Relaxed surfaces of GeMn2O6 (Cmmm)

Miller indices refer to the conventional cell with roughly a = 6.2 Å, b = 18.7 Å, c = 2.9 Å. A slab's termination, or an adsorbate's site, needn't be the most stable one. Unless it was free, the lattice is the bulk crystal's, which may come from another functional.

A (100) slab with H2O added as an adsorbate (Ge16H2Mn32O97), relaxed in r2SCAN with the first 42 atoms held:
147
Lattice="5.7287 0 0 0 18.6572 0 0 0 26.025" pbc="T T F"
O 2.862 18.655 5.79
O 5.726 18.655 5.79
O 2.862 6.212 5.905
O 5.726 6.212 5.905
O 2.862 12.441 5.905
O 5.726 12.44 5.905
O 1.43 1.967 6.946
O 4.294 1.967 6.946
O 1.43 16.684 6.942
O 4.294 16.684 6.942
Ge 1.43 18.654 6.879
Ge 4.294 18.654 6.879
O 1.43 4.309 6.983
O 4.294 4.309 6.983
Mn 1.43 6.21 7.011
Mn 4.294 6.21 7.011
O 1.43 8.164 6.961
O 4.294 8.164 6.961
O 1.43 10.486 6.957
O 4.294 10.486 6.957
Mn 1.429 12.44 7.01
Mn 4.294 12.44 7.01
O 1.429 14.341 6.986
O 4.294 14.341 6.986
Mn 2.862 3.131 7.202
Mn 5.726 3.131 7.201
Mn 2.862 15.519 7.201
Mn 5.726 15.519 7.201
Ge 2.862 9.325 7.267
Ge 5.726 9.325 7.267
O 2.862 18.653 8.222
O 5.726 18.653 8.222
O 2.862 6.244 8.326
O 5.726 6.244 8.326
O 2.862 12.404 8.325
O 5.726 12.404 8.325
O 2.862 3.122 8.979
O 5.726 3.122 8.979
O 2.862 15.536 8.979
O 5.726 15.537 8.979
O 2.862 9.328 9.064
O 5.726 9.328 9.065
Mn 2.862 6.218 10.139
Mn 5.726 6.218 10.14
Mn 2.862 12.438 10.141
Mn 5.726 12.438 10.141
Ge 2.862 18.653 10.088
Ge 5.726 18.653 10.07
O 1.427 1.221 10.15
O 4.296 1.221 10.15
Mn 1.425 3.112 10.228
Mn 4.298 3.112 10.228
O 1.429 4.998 10.206
O 4.294 4.998 10.206
O 1.43 7.44 10.224
O 4.294 7.44 10.224
O 1.429 11.213 10.229
O 4.294 11.213 10.23
O 1.429 13.654 10.198
O 4.294 13.654 10.198
Mn 1.429 15.537 10.233
Mn 4.295 15.537 10.233
O 1.427 17.439 10.161
O 4.296 17.439 10.161
Ge 1.429 9.33 10.329
Ge 4.294 9.33 10.329
O 2.862 3.101 11.401
O 5.726 3.103 11.401
O 2.862 15.542 11.397
O 5.726 15.54 11.396
O 2.862 9.322 11.494
O 5.726 9.322 11.495
O 2.861 0.014 12.033
O 5.725 0.016 12.033
O 2.862 6.237 12.126
O 5.726 6.24 12.125
O 2.861 12.432 12.123
O 5.726 12.431 12.122
Ge 1.407 18.648 13.229
Ge 4.315 18.647 13.23
O 1.433 1.914 13.31
O 4.291 1.914 13.31
Mn 2.862 3.126 13.319
O 1.43 4.343 13.288
O 4.294 4.343 13.288
Mn 1.43 6.222 13.292
Mn 4.294 6.222 13.292
Mn 1.429 12.452 13.291
Mn 4.293 12.452 13.291
O 1.429 14.318 13.313
O 4.293 14.319 13.313
O 1.427 16.752 13.28
O 4.295 16.752 13.28
Mn 5.726 3.124 13.372
O 1.43 8.115 13.379
O 4.293 8.115 13.379
O 1.429 10.544 13.369
O 4.294 10.544 13.369
Mn 2.861 15.54 13.373
Mn 5.725 15.541 13.381
Ge 2.862 9.336 13.464
Ge 5.726 9.336 13.464
O 2.86 18.638 14.405
O 5.726 12.452 14.55
O 5.726 18.654 14.498
O 2.862 6.195 14.56
O 5.726 6.197 14.553
O 2.861 12.453 14.552
O 2.863 3.196 15.187
O 5.727 3.156 15.203
O 2.859 15.554 15.186
O 5.726 15.566 15.19
O 2.862 9.334 15.311
O 5.726 9.333 15.311
Ge 2.861 0.008 16.187
Mn 2.862 6.198 16.338
Mn 5.726 6.194 16.328
Mn 2.861 12.484 16.33
Mn 5.725 12.482 16.327
O 1.483 1.225 16.364
O 4.241 1.225 16.362
Mn 1.478 3.1 16.448
Mn 4.247 3.101 16.449
Ge 5.721 0.022 16.51
Mn 1.433 15.576 16.499
Mn 4.287 15.577 16.498
O 1.468 17.512 16.51
O 4.251 17.507 16.485
O 1.421 5.008 16.579
O 4.304 5.007 16.58
O 1.433 7.354 16.583
O 4.29 7.354 16.583
O 1.431 11.309 16.591
O 4.292 11.309 16.59
O 1.424 13.656 16.553
O 4.298 13.656 16.553
Ge 1.43 9.352 16.65
Ge 4.293 9.351 16.65
O 2.862 3.085 17.595
O 2.861 15.558 17.611
O 5.725 15.617 17.607
O 0 3.012 17.686
O 2.862 9.326 17.742
O 5.726 9.323 17.74
H 0.005 2.156 18.184
O 5.674 0.335 18.295
H 0.214 18.239 18.831

A (100) slab with H2O added as an adsorbate (Ge16H2Mn32O97), relaxed in r2SCAN with the first 42 atoms held:
147
Lattice="5.7287 0 0 0 18.6572 0 0 0 26.025" pbc="T T F"
O 2.862 18.655 5.79
O 5.726 18.655 5.79
O 2.862 6.212 5.905
O 5.726 6.212 5.905
O 2.862 12.441 5.905
O 5.726 12.44 5.905
O 1.43 1.967 6.946
O 4.294 1.967 6.946
O 1.43 16.684 6.942
O 4.294 16.684 6.942
Ge 1.43 18.654 6.879
Ge 4.294 18.654 6.879
O 1.43 4.309 6.983
O 4.294 4.309 6.983
Mn 1.43 6.21 7.011
Mn 4.294 6.21 7.011
O 1.43 8.164 6.961
O 4.294 8.164 6.961
O 1.43 10.486 6.957
O 4.294 10.486 6.957
Mn 1.429 12.44 7.01
Mn 4.294 12.44 7.01
O 1.429 14.341 6.986
O 4.294 14.341 6.986
Mn 2.862 3.131 7.202
Mn 5.726 3.131 7.201
Mn 2.862 15.519 7.201
Mn 5.726 15.519 7.201
Ge 2.862 9.325 7.267
Ge 5.726 9.325 7.267
O 2.862 18.653 8.222
O 5.726 18.653 8.222
O 2.862 6.244 8.326
O 5.726 6.244 8.326
O 2.862 12.404 8.325
O 5.726 12.404 8.325
O 2.862 3.122 8.979
O 5.726 3.122 8.979
O 2.862 15.536 8.979
O 5.726 15.537 8.979
O 2.862 9.328 9.064
O 5.726 9.328 9.065
Ge 2.862 -0.001 10.077
Ge 5.726 -0.001 10.066
Mn 2.862 6.217 10.141
Mn 5.726 6.217 10.141
Mn 2.862 12.437 10.14
Mn 5.726 12.437 10.141
O 1.428 1.217 10.161
O 4.296 1.216 10.161
Mn 1.429 3.118 10.235
Mn 4.294 3.118 10.235
O 1.43 5 10.202
O 4.294 5 10.202
O 1.429 7.441 10.228
O 4.294 7.441 10.228
O 1.43 11.214 10.227
O 4.294 11.215 10.227
O 1.429 13.656 10.204
O 4.294 13.656 10.204
Mn 1.428 15.541 10.233
Mn 4.295 15.541 10.233
O 1.428 17.437 10.156
O 4.296 17.437 10.156
Ge 1.429 9.327 10.329
Ge 4.294 9.327 10.329
O 2.862 3.113 11.401
O 5.726 3.115 11.401
O 2.862 15.554 11.402
O 5.726 15.553 11.401
O 2.862 9.329 11.494
O 5.726 9.33 11.494
O 2.861 18.645 12.029
O 5.727 18.644 12.035
O 2.862 6.217 12.124
O 5.726 6.216 12.124
O 2.861 12.421 12.127
O 5.726 12.419 12.127
Ge 1.418 0 13.212
Ge 4.306 -0.001 13.21
O 1.426 1.895 13.282
O 4.297 1.895 13.28
O 1.43 4.329 13.328
O 4.293 4.329 13.326
Mn 1.43 6.204 13.292
Mn 4.294 6.204 13.291
Mn 1.429 12.438 13.294
Mn 4.294 12.438 13.294
O 1.428 14.316 13.294
O 4.295 14.316 13.294
O 1.431 16.756 13.318
O 4.292 16.754 13.316
Mn 2.862 3.108 13.379
Mn 5.726 3.109 13.384
O 1.429 8.107 13.365
O 4.294 8.107 13.365
O 1.43 10.539 13.38
O 4.293 10.539 13.38
Mn 2.861 15.531 13.364
Mn 5.726 15.533 13.377
Ge 2.861 9.32 13.463
Ge 5.726 9.321 13.463
O 2.864 0.032 14.416
O 5.724 0.015 14.489
O 5.726 6.202 14.55
O 2.862 6.202 14.551
O 2.861 12.46 14.56
O 5.726 12.457 14.556
O 2.864 3.068 15.198
O 5.724 3.066 15.2
O 2.861 15.475 15.191
O 5.725 15.506 15.196
O 2.861 9.311 15.31
O 5.726 9.313 15.31
Ge 2.859 18.647 16.193
Mn 2.861 6.173 16.327
Mn 5.726 6.173 16.326
Mn 2.861 12.453 16.338
Mn 5.726 12.453 16.334
O 1.472 17.449 16.396
O 4.249 17.449 16.402
Ge 0.002 18.623 16.375
O 1.451 1.137 16.543
Mn 1.432 3.084 16.51
Mn 4.292 3.087 16.513
O 1.427 4.994 16.544
O 4.296 4.994 16.545
Mn 1.442 15.536 16.488
Mn 4.28 15.537 16.487
O 4.273 1.129 16.586
O 1.43 7.339 16.591
O 4.293 7.339 16.592
Ge 1.43 9.309 16.65
Ge 4.293 9.308 16.65
O 1.433 11.288 16.581
O 4.29 11.288 16.581
O 1.42 13.632 16.591
O 4.302 13.632 16.591
O 2.861 3.098 17.623
O 5.726 3.068 17.621
O 2.862 15.567 17.613
O 5.725 15.665 17.633
O 2.861 9.317 17.741
O 5.726 9.321 17.74
H 0.007 17.205 18.345
O 0.083 18.211 18.378
H 5.076 18.57 18.893

A (100) slab with H2O added as an adsorbate (Ge16H2Mn32O97), relaxed in r2SCAN with the first 42 atoms held:
147
Lattice="5.7287 0 0 0 18.6572 0 0 0 26.025" pbc="T T F"
O 2.862 18.655 5.79
O 5.726 18.655 5.79
O 2.862 6.212 5.905
O 5.726 6.212 5.905
O 2.862 12.441 5.905
O 5.726 12.44 5.905
O 1.43 1.967 6.946
O 4.294 1.967 6.946
O 1.43 16.684 6.942
O 4.294 16.684 6.942
Ge 1.43 18.654 6.879
Ge 4.294 18.654 6.879
O 1.43 4.309 6.983
O 4.294 4.309 6.983
Mn 1.43 6.21 7.011
Mn 4.294 6.21 7.011
O 1.43 8.164 6.961
O 4.294 8.164 6.961
O 1.43 10.486 6.957
O 4.294 10.486 6.957
Mn 1.429 12.44 7.01
Mn 4.294 12.44 7.01
O 1.429 14.341 6.986
O 4.294 14.341 6.986
Mn 2.862 3.131 7.202
Mn 5.726 3.131 7.201
Mn 2.862 15.519 7.201
Mn 5.726 15.519 7.201
Ge 2.862 9.325 7.267
Ge 5.726 9.325 7.267
O 2.862 18.653 8.222
O 5.726 18.653 8.222
O 2.862 6.244 8.326
O 5.726 6.244 8.326
O 2.862 12.404 8.325
O 5.726 12.404 8.325
O 2.862 3.122 8.979
O 5.726 3.122 8.979
O 2.862 15.536 8.979
O 5.726 15.537 8.979
O 2.862 9.328 9.064
O 5.726 9.328 9.065
Mn 2.862 6.217 10.141
Mn 5.726 6.217 10.141
Mn 2.862 12.438 10.148
Mn 5.726 12.438 10.139
Ge 2.862 18.655 10.067
Ge 5.726 18.655 10.067
O 1.43 1.217 10.163
O 4.294 1.217 10.163
Mn 1.429 3.117 10.237
Mn 4.294 3.117 10.237
O 1.43 4.999 10.203
O 4.294 4.999 10.203
O 1.43 7.441 10.231
O 4.294 7.441 10.231
O 1.429 11.214 10.223
O 4.294 11.214 10.224
O 1.429 13.657 10.199
O 4.295 13.657 10.199
Mn 1.429 15.536 10.236
Mn 4.294 15.536 10.236
O 1.43 17.441 10.164
O 4.294 17.441 10.164
Ge 1.429 9.332 10.324
Ge 4.295 9.332 10.325
O 2.862 3.11 11.407
O 5.726 3.11 11.407
O 2.862 15.549 11.404
O 5.726 15.551 11.403
O 2.861 9.332 11.489
O 5.726 9.331 11.49
O 2.862 -0.001 12.039
O 5.726 -0.002 12.039
O 2.862 6.206 12.131
O 5.726 6.203 12.13
O 2.861 12.427 12.113
O 5.727 12.426 12.112
Ge 1.43 18.65 13.203
Ge 4.294 18.651 13.203
O 1.429 1.883 13.302
O 4.294 1.884 13.302
O 1.43 4.324 13.34
O 4.293 4.324 13.34
Mn 1.429 6.205 13.297
Mn 4.294 6.206 13.297
O 1.427 8.101 13.343
O 4.296 8.101 13.343
Mn 4.308 12.449 13.288
Mn 1.415 12.45 13.289
O 1.427 14.331 13.309
O 4.297 14.331 13.307
O 1.431 16.768 13.308
O 4.293 16.768 13.307
Mn 2.862 3.104 13.39
Mn 5.726 3.105 13.39
Ge 2.862 9.32 13.441
O 1.426 10.533 13.387
O 4.297 10.533 13.386
Mn 2.862 15.541 13.384
Mn 5.726 15.543 13.389
Ge 5.726 9.319 13.453
O 2.864 12.485 14.503
O 2.862 18.655 14.47
O 5.726 18.655 14.468
O 2.862 6.22 14.565
O 5.726 6.213 14.561
O 5.723 12.48 14.551
O 2.862 3.065 15.208
O 5.726 3.069 15.208
O 2.864 15.555 15.205
O 5.724 15.558 15.207
O 2.862 9.241 15.286
O 5.725 9.246 15.31
Mn 2.862 6.189 16.341
Mn 5.726 6.187 16.337
Mn 2.859 12.446 16.259
Ge 2.862 18.637 16.266
Ge 5.726 18.638 16.265
O 1.463 11.246 16.413
O 4.257 11.249 16.429
Mn 0.002 12.422 16.405
Mn 1.43 3.1 16.519
Mn 4.293 3.1 16.519
O 1.435 5.011 16.543
O 4.288 5.011 16.543
O 1.447 13.616 16.529
Mn 1.431 15.509 16.519
Mn 4.293 15.51 16.522
O 1.429 1.146 16.58
O 4.294 1.146 16.58
O 1.418 7.355 16.638
O 4.305 7.355 16.638
Ge 1.439 9.318 16.612
Ge 4.283 9.319 16.61
O 4.278 13.608 16.574
O 1.428 17.477 16.574
O 4.296 17.477 16.574
O 2.862 3.105 17.627
O 5.726 3.112 17.626
O 2.862 15.53 17.63
O 5.727 15.503 17.63
O 2.862 9.343 17.723
O 5.725 9.458 17.738
H 0.01 11.039 18.381
O 0.087 12.047 18.385
H 5.077 12.42 18.882

A (100) slab with NH3 added as an adsorbate (Ge16H3Mn32NO96, net moment 0.1 μB), relaxed in r2SCAN with the first 42 atoms held:
148
Lattice="5.7287 0 0 0 18.6572 0 0 0 26.025" pbc="T T F"
O 2.862 18.655 5.79
O 5.726 18.655 5.79
O 2.862 6.212 5.905
O 5.726 6.212 5.905
O 2.862 12.441 5.905
O 5.726 12.44 5.905
O 1.43 1.967 6.946
O 4.294 1.967 6.946
O 1.43 16.684 6.942
O 4.294 16.684 6.942
Ge 1.43 18.654 6.879
Ge 4.294 18.654 6.879
O 1.43 4.309 6.983
O 4.294 4.309 6.983
Mn 1.43 6.21 7.011
Mn 4.294 6.21 7.011
O 1.43 8.164 6.961
O 4.294 8.164 6.961
O 1.43 10.486 6.957
O 4.294 10.486 6.957
Mn 1.429 12.44 7.01
Mn 4.294 12.44 7.01
O 1.429 14.341 6.986
O 4.294 14.341 6.986
Mn 2.862 3.131 7.202
Mn 5.726 3.131 7.201
Mn 2.862 15.519 7.201
Mn 5.726 15.519 7.201
Ge 2.862 9.325 7.267
Ge 5.726 9.325 7.267
O 2.862 18.653 8.222
O 5.726 18.653 8.222
O 2.862 6.244 8.326
O 5.726 6.244 8.326
O 2.862 12.404 8.325
O 5.726 12.404 8.325
O 2.862 3.122 8.979
O 5.726 3.122 8.979
O 2.862 15.536 8.979
O 5.726 15.537 8.979
O 2.862 9.328 9.064
O 5.726 9.328 9.065
Mn 2.862 6.218 10.137
Mn 5.726 6.218 10.148
Mn 2.862 12.437 10.146
Ge 2.862 18.652 10.067
Ge 5.726 18.652 10.066
O 1.429 1.217 10.165
O 4.294 1.217 10.165
Mn 1.43 3.118 10.236
Mn 4.293 3.118 10.236
O 1.431 4.999 10.202
O 4.293 4.999 10.203
O 1.43 7.443 10.227
O 4.293 7.443 10.227
O 1.43 11.208 10.224
O 4.293 11.208 10.224
Mn 5.726 12.438 10.165
O 1.43 13.657 10.198
O 4.293 13.657 10.198
Mn 1.43 15.533 10.24
Mn 4.293 15.533 10.24
O 1.43 17.441 10.165
O 4.294 17.441 10.165
Ge 1.428 9.333 10.317
Ge 4.296 9.333 10.317
O 2.862 3.112 11.408
O 5.726 3.114 11.408
O 2.862 15.552 11.408
O 5.726 15.55 11.409
O 2.862 9.321 11.488
O 5.726 9.32 11.489
O 2.862 18.652 12.041
O 5.726 18.651 12.041
O 2.861 6.221 12.121
O 5.726 6.213 12.124
O 2.862 12.424 12.088
O 5.726 12.432 12.109
Ge 1.429 18.643 13.203
Ge 4.294 18.643 13.203
O 1.428 1.883 13.292
O 4.295 1.883 13.291
O 1.432 4.321 13.34
O 4.29 4.321 13.34
Mn 1.446 6.205 13.297
Mn 4.276 6.206 13.297
Mn 1.455 12.45 13.293
Mn 4.27 12.45 13.293
O 1.432 14.33 13.319
O 4.292 14.33 13.319
O 1.429 16.767 13.325
O 4.295 16.767 13.325
Mn 2.861 3.1 13.384
Mn 5.725 3.102 13.375
O 1.425 8.113 13.383
O 4.298 8.113 13.383
Ge 2.862 9.329 13.41
Ge 5.726 9.329 13.432
O 1.425 10.525 13.385
O 4.298 10.525 13.385
Mn 2.862 15.537 13.405
Mn 5.726 15.535 13.395
O 2.861 0.011 14.469
O 5.726 0.011 14.473
O 5.725 6.219 14.525
O 2.862 12.441 14.487
O 5.726 12.437 14.544
O 2.862 6.228 14.564
O 2.861 3.042 15.21
O 5.724 3.043 15.208
O 2.862 15.536 15.221
O 5.726 15.545 15.219
O 2.862 9.316 15.285
O 5.728 9.31 15.371
Mn 5.727 6.191 16.273
Mn 5.727 12.445 16.326
Ge 2.862 18.639 16.263
Ge 5.725 18.635 16.267
Mn 2.86 6.182 16.433
Mn 1.422 3.095 16.506
Mn 4.296 3.098 16.511
O 1.407 5 16.47
O 4.314 4.999 16.48
Mn 2.863 12.433 16.473
Mn 1.425 15.505 16.538
Mn 4.3 15.506 16.538
O 1.43 1.151 16.598
O 4.292 1.152 16.597
O 1.389 7.38 16.607
O 4.335 7.38 16.608
Ge 1.478 9.35 16.571
Ge 4.25 9.346 16.57
O 1.394 13.616 16.615
O 4.331 13.616 16.615
O 1.433 17.483 16.567
O 4.29 17.483 16.567
O 1.393 11.222 16.655
O 4.333 11.221 16.655
O 2.861 3.149 17.636
O 5.725 3.118 17.629
O 2.862 15.518 17.642
O 5.727 15.57 17.646
O 2.864 9.249 17.737
O 0.001 9.327 17.838
N 2.869 5.974 18.385
H 0.008 8.554 18.41
H 2.791 5.023 18.756
H 3.017 6.728 19.05

A (100) slab with NH3 added as an adsorbate (Ge16H3Mn32NO96), relaxed in r2SCAN with the first 42 atoms held:
148
Lattice="5.7287 0 0 0 18.6572 0 0 0 26.025" pbc="T T F"
O 2.862 18.655 5.79
O 5.726 18.655 5.79
O 2.862 6.212 5.905
O 5.726 6.212 5.905
O 2.862 12.441 5.905
O 5.726 12.44 5.905
O 1.43 1.967 6.946
O 4.294 1.967 6.946
O 1.43 16.684 6.942
O 4.294 16.684 6.942
Ge 1.43 18.654 6.879
Ge 4.294 18.654 6.879
O 1.43 4.309 6.983
O 4.294 4.309 6.983
Mn 1.43 6.21 7.011
Mn 4.294 6.21 7.011
O 1.43 8.164 6.961
O 4.294 8.164 6.961
O 1.43 10.486 6.957
O 4.294 10.486 6.957
Mn 1.429 12.44 7.01
Mn 4.294 12.44 7.01
O 1.429 14.341 6.986
O 4.294 14.341 6.986
Mn 2.862 3.131 7.202
Mn 5.726 3.131 7.201
Mn 2.862 15.519 7.201
Mn 5.726 15.519 7.201
Ge 2.862 9.325 7.267
Ge 5.726 9.325 7.267
O 2.862 18.653 8.222
O 5.726 18.653 8.222
O 2.862 6.244 8.326
O 5.726 6.244 8.326
O 2.862 12.404 8.325
O 5.726 12.404 8.325
O 2.862 3.122 8.979
O 5.726 3.122 8.979
O 2.862 15.536 8.979
O 5.726 15.537 8.979
O 2.862 9.328 9.064
O 5.726 9.328 9.065
Ge 2.862 -0.001 10.077
Ge 5.726 -0.001 10.066
Mn 2.862 6.217 10.141
Mn 5.726 6.217 10.14
Mn 2.862 12.437 10.14
Mn 5.726 12.437 10.14
O 1.427 1.217 10.159
O 4.296 1.217 10.159
Mn 1.429 3.117 10.235
Mn 4.295 3.117 10.235
O 1.429 5 10.204
O 4.294 5 10.204
O 1.429 7.441 10.226
O 4.294 7.441 10.226
O 1.429 11.214 10.229
O 4.294 11.214 10.229
O 1.429 13.655 10.199
O 4.294 13.655 10.199
Mn 1.429 15.538 10.235
Mn 4.294 15.538 10.235
O 1.427 17.438 10.163
O 4.296 17.438 10.163
Ge 1.429 9.328 10.328
Ge 4.294 9.328 10.328
O 2.862 3.108 11.402
O 5.726 3.109 11.402
O 2.862 15.545 11.401
O 5.726 15.544 11.402
O 2.862 9.327 11.493
O 5.726 9.327 11.494
O 2.861 0.002 12.031
O 5.726 0.003 12.039
O 2.861 6.227 12.124
O 5.726 6.227 12.124
O 2.861 12.435 12.123
O 5.726 12.434 12.123
Ge 1.415 0 13.213
Ge 4.308 0 13.213
O 1.428 1.899 13.302
O 4.295 1.899 13.302
O 1.429 4.336 13.312
O 4.294 4.336 13.312
Mn 1.429 6.213 13.291
Mn 4.294 6.213 13.291
Mn 1.429 12.447 13.29
Mn 4.294 12.447 13.29
O 1.429 14.323 13.316
O 4.294 14.323 13.316
O 1.427 16.759 13.297
O 4.295 16.759 13.297
Mn 2.861 3.119 13.376
Mn 5.726 3.117 13.382
O 1.429 8.114 13.372
O 4.294 8.114 13.372
O 1.429 10.545 13.369
O 4.294 10.545 13.369
Mn 2.861 15.541 13.377
Mn 5.726 15.542 13.382
Ge 2.861 9.33 13.462
Ge 5.726 9.33 13.462
O 2.861 18.654 14.412
O 5.726 -0.002 14.503
O 5.726 12.452 14.55
O 2.861 6.204 14.553
O 5.726 6.205 14.551
O 2.861 12.452 14.551
O 2.861 3.128 15.196
O 5.726 3.107 15.201
O 2.861 15.543 15.196
O 5.726 15.56 15.2
O 2.861 9.332 15.309
O 5.726 9.331 15.309
Ge 2.861 0.003 16.181
Mn 2.861 6.193 16.329
Mn 5.726 6.196 16.326
Mn 2.861 12.469 16.328
Mn 5.726 12.467 16.325
Ge 5.726 0.004 16.41
O 1.472 1.179 16.491
O 4.25 1.179 16.49
Mn 1.436 3.109 16.501
Mn 4.286 3.108 16.501
Mn 1.434 15.554 16.503
Mn 4.288 15.554 16.503
O 1.469 17.488 16.509
O 4.253 17.488 16.507
O 1.424 5.016 16.562
O 4.299 5.016 16.562
O 1.431 7.359 16.586
O 4.292 7.359 16.586
Ge 1.43 9.332 16.649
Ge 4.293 9.332 16.649
O 1.43 11.303 16.588
O 4.292 11.303 16.588
O 1.425 13.646 16.556
O 4.298 13.646 16.556
O 5.725 3.042 17.628
O 2.861 3.108 17.625
O 2.861 15.552 17.626
O 5.725 15.606 17.622
O 2.861 9.33 17.741
O 5.726 9.33 17.74
N 5.722 0.102 18.461
H 0.002 1.097 18.698
H 4.897 18.311 18.845
H 0.804 18.291 18.852

A (100) slab with NH3 added as an adsorbate (Ge16H3Mn32NO96), relaxed in r2SCAN with the first 42 atoms held:
148
Lattice="5.7287 0 0 0 18.6572 0 0 0 26.025" pbc="T T F"
O 2.862 18.655 5.79
O 5.726 18.655 5.79
O 2.862 6.212 5.905
O 5.726 6.212 5.905
O 2.862 12.441 5.905
O 5.726 12.44 5.905
O 1.43 1.967 6.946
O 4.294 1.967 6.946
O 1.43 16.684 6.942
O 4.294 16.684 6.942
Ge 1.43 18.654 6.879
Ge 4.294 18.654 6.879
O 1.43 4.309 6.983
O 4.294 4.309 6.983
Mn 1.43 6.21 7.011
Mn 4.294 6.21 7.011
O 1.43 8.164 6.961
O 4.294 8.164 6.961
O 1.43 10.486 6.957
O 4.294 10.486 6.957
Mn 1.429 12.44 7.01
Mn 4.294 12.44 7.01
O 1.429 14.341 6.986
O 4.294 14.341 6.986
Mn 2.862 3.131 7.202
Mn 5.726 3.131 7.201
Mn 2.862 15.519 7.201
Mn 5.726 15.519 7.201
Ge 2.862 9.325 7.267
Ge 5.726 9.325 7.267
O 2.862 18.653 8.222
O 5.726 18.653 8.222
O 2.862 6.244 8.326
O 5.726 6.244 8.326
O 2.862 12.404 8.325
O 5.726 12.404 8.325
O 2.862 3.122 8.979
O 5.726 3.122 8.979
O 2.862 15.536 8.979
O 5.726 15.537 8.979
O 2.862 9.328 9.064
O 5.726 9.328 9.065
Ge 2.862 0 10.066
Ge 5.726 0 10.067
Mn 2.862 6.217 10.15
Mn 5.726 6.217 10.139
Mn 2.862 12.438 10.14
Mn 5.726 12.438 10.14
O 1.43 1.215 10.163
O 4.294 1.215 10.163
Mn 1.429 3.121 10.236
Mn 4.295 3.12 10.236
O 1.429 4.997 10.2
O 4.295 4.997 10.2
O 1.429 7.441 10.223
O 4.295 7.441 10.223
O 1.43 11.216 10.23
O 4.294 11.216 10.23
O 1.429 13.657 10.2
O 4.294 13.657 10.2
Mn 1.43 15.538 10.237
Mn 4.294 15.538 10.237
O 1.43 17.439 10.165
O 4.294 17.439 10.165
Ge 1.429 9.325 10.327
Ge 4.294 9.325 10.327
O 2.862 3.11 11.406
O 5.726 3.109 11.406
O 2.862 15.545 11.407
O 5.726 15.545 11.407
O 2.862 9.33 11.49
O 5.726 9.331 11.491
O 2.862 18.654 12.039
O 5.726 18.655 12.039
O 2.862 6.219 12.112
O 5.726 6.219 12.109
O 2.862 12.443 12.126
O 5.726 12.444 12.126
Ge 1.43 0.001 13.201
Ge 4.294 0.001 13.201
O 1.43 1.885 13.299
O 4.293 1.885 13.299
O 1.428 4.323 13.329
O 4.296 4.323 13.329
Mn 1.411 6.213 13.288
Mn 4.312 6.213 13.288
Mn 1.429 12.447 13.292
Mn 4.294 12.447 13.292
O 1.43 14.33 13.332
O 4.294 14.33 13.332
O 1.43 16.771 13.304
O 4.294 16.771 13.304
Mn 2.862 3.11 13.379
Mn 5.726 3.109 13.388
O 1.427 8.121 13.365
O 4.296 8.121 13.365
O 1.429 10.55 13.362
O 4.294 10.55 13.362
Mn 2.862 15.548 13.388
Mn 5.726 15.548 13.388
Ge 2.862 9.329 13.452
Ge 5.726 9.33 13.458
O 2.862 0.003 14.471
O 5.726 0.002 14.469
O 2.862 6.216 14.503
O 5.726 6.215 14.547
O 2.862 12.446 14.554
O 5.726 12.447 14.553
O 2.862 3.056 15.207
O 5.726 3.062 15.21
O 2.862 15.579 15.207
O 5.726 15.579 15.207
O 2.862 9.351 15.303
O 5.726 9.352 15.309
Ge 2.862 0.004 16.267
Ge 5.726 0.001 16.264
Mn 2.862 6.199 16.255
Mn 2.862 12.461 16.329
Mn 5.726 12.462 16.328
Mn 5.726 6.192 16.429
Mn 1.435 3.122 16.512
Mn 4.288 3.122 16.512
O 1.459 5.006 16.49
O 4.264 5.006 16.49
O 1.458 7.369 16.547
O 4.265 7.369 16.547
O 1.431 13.64 16.544
O 4.292 13.64 16.544
Mn 1.43 15.542 16.519
Mn 4.293 15.542 16.519
O 1.426 1.163 16.59
O 4.297 1.163 16.59
Ge 1.431 9.326 16.637
Ge 4.292 9.326 16.637
O 1.426 11.298 16.603
O 4.297 11.298 16.603
O 1.43 17.498 16.577
O 4.293 17.498 16.577
O 2.862 3.119 17.632
O 5.726 3.169 17.639
O 2.862 15.541 17.627
O 5.726 15.539 17.627
O 2.862 9.326 17.741
O 5.726 9.283 17.741
N 5.725 6.073 18.455
H 5.726 5.073 18.669
H 0.816 6.535 18.833
H 4.906 6.534 18.834
